Relaxed surfaces of TiTaNb3Se6Te2 (P63/mmc)

Miller indices refer to the conventional cell with roughly a = 7.0 Å, c = 12.8 Å. A slab's termination, or an adsorbate's site, needn't be the most stable one. Unless it was free, the lattice is the bulk crystal's, which may come from another functional.

A (0001) slab (12 Nb, 24 Se, 4 Ta, 8 Te and 4 Ti atoms), relaxed in PBEsol:
52
Lattice="6.9685 0 0 0 12.0697 0 0 0 27.7095" pbc="T T F"
Ti 3.484 6.055 7.694
Te 0 8.06 8.726
Te 3.484 1.99 8.779
Se 0 1.977 9.016
Se 1.727 5.009 9.024
Se 5.242 5.009 9.024
Se 3.484 8.092 9.027
Se 1.728 11.078 9.002
Se 5.24 11.078 9.002
Ta 0 12.054 10.647
Nb 1.734 2.997 10.676
Nb 5.235 2.997 10.676
Ta 3.484 6.043 10.688
Nb 0 6.083 10.666
Nb 1.7 9.062 10.656
Nb 5.269 9.062 10.656
Nb 3.484 12.047 10.666
Se 0 1.991 12.33
Se 1.728 5.026 12.315
Se 5.241 5.026 12.315
Se 3.484 8.077 12.298
Se 1.738 11.06 12.318
Se 5.23 11.06 12.318
Te 3.484 1.999 12.537
Te 0 8.053 12.558
Ti 3.484 6.058 13.836
Ti 0 12.047 13.875
Te 0 4.035 15.174
Te 3.484 10.051 15.153
Se 1.756 1.009 15.396
Se 5.212 1.009 15.396
Se 3.484 4.044 15.381
Se 1.746 7.044 15.393
Se 5.222 7.044 15.393
Se 0 10.028 15.413
Nb 1.75 3.037 17.036
Nb 5.218 3.037 17.036
Nb 0 6.057 17.045
Nb 3.484 12.021 17.045
Ta 0 12.061 17.024
Ta 3.484 6.05 17.064
Nb 1.784 9.042 17.056
Nb 5.184 9.042 17.056
Se 1.758 1.026 18.687
Se 5.211 1.026 18.687
Se 3.484 4.058 18.695
Se 1.756 7.027 18.709
Se 5.213 7.027 18.709
Se 0 10.012 18.685
Te 0 4.044 18.932
Te 3.484 10.044 18.986
Ti 0 12.049 20.017

A (0001) slab (12 Nb, 24 Se, 4 Ta, 8 Te and 4 Ti atoms), relaxed in PBEsol with the first 26 atoms held:
52
Lattice="6.9685 0 0 0 12.0697 0 0 0 26.3933" pbc="T T F"
Ta 0 0 10.652
Nb 3.484 0.022 10.652
Nb 1.762 3.006 10.652
Nb 5.207 3.006 10.652
Ta 3.484 6.035 10.652
Nb 0 6.057 10.652
Nb 1.723 9.041 10.652
Nb 5.246 9.041 10.652
Se 0 2.011 12.304
Se 1.743 5.03 12.304
Se 5.225 5.03 12.304
Se 3.484 8.045 12.304
Se 1.741 11.064 12.304
Se 5.227 11.064 12.304
Te 3.484 2.012 12.538
Te 0 8.046 12.538
Ti 0 0 13.855
Ti 3.484 6.035 13.855
Te 0 4.023 15.171
Te 3.484 10.058 15.171
Se 1.741 1.005 15.405
Se 5.227 1.005 15.405
Se 3.484 4.024 15.405
Se 1.743 7.04 15.405
Se 5.225 7.04 15.405
Se 0 10.059 15.405
Ti 0 0 7.625
Ti 3.484 6.035 7.625
Te 3.484 2.012 8.729
Te 0 8.047 8.729
Se 0 2.033 9.009
Se 1.724 5.018 9.009
Se 5.244 5.018 9.009
Se 3.484 8.068 9.009
Se 1.76 11.053 9.009
Se 5.208 11.053 9.009
Nb 1.739 3.018 17.046
Nb 5.229 3.018 17.046
Nb 0 6.033 17.046
Nb 1.745 9.053 17.046
Nb 5.223 9.053 17.046
Nb 3.484 12.068 17.046
Ta 0 0 17.08
Ta 3.484 6.035 17.08
Se 1.734 1 18.7
Se 5.235 1 18.7
Se 3.484 4.032 18.699
Se 1.751 7.035 18.7
Se 5.218 7.035 18.7
Se 0 10.067 18.699
Te 0 4.023 18.946
Te 3.484 10.058 18.946
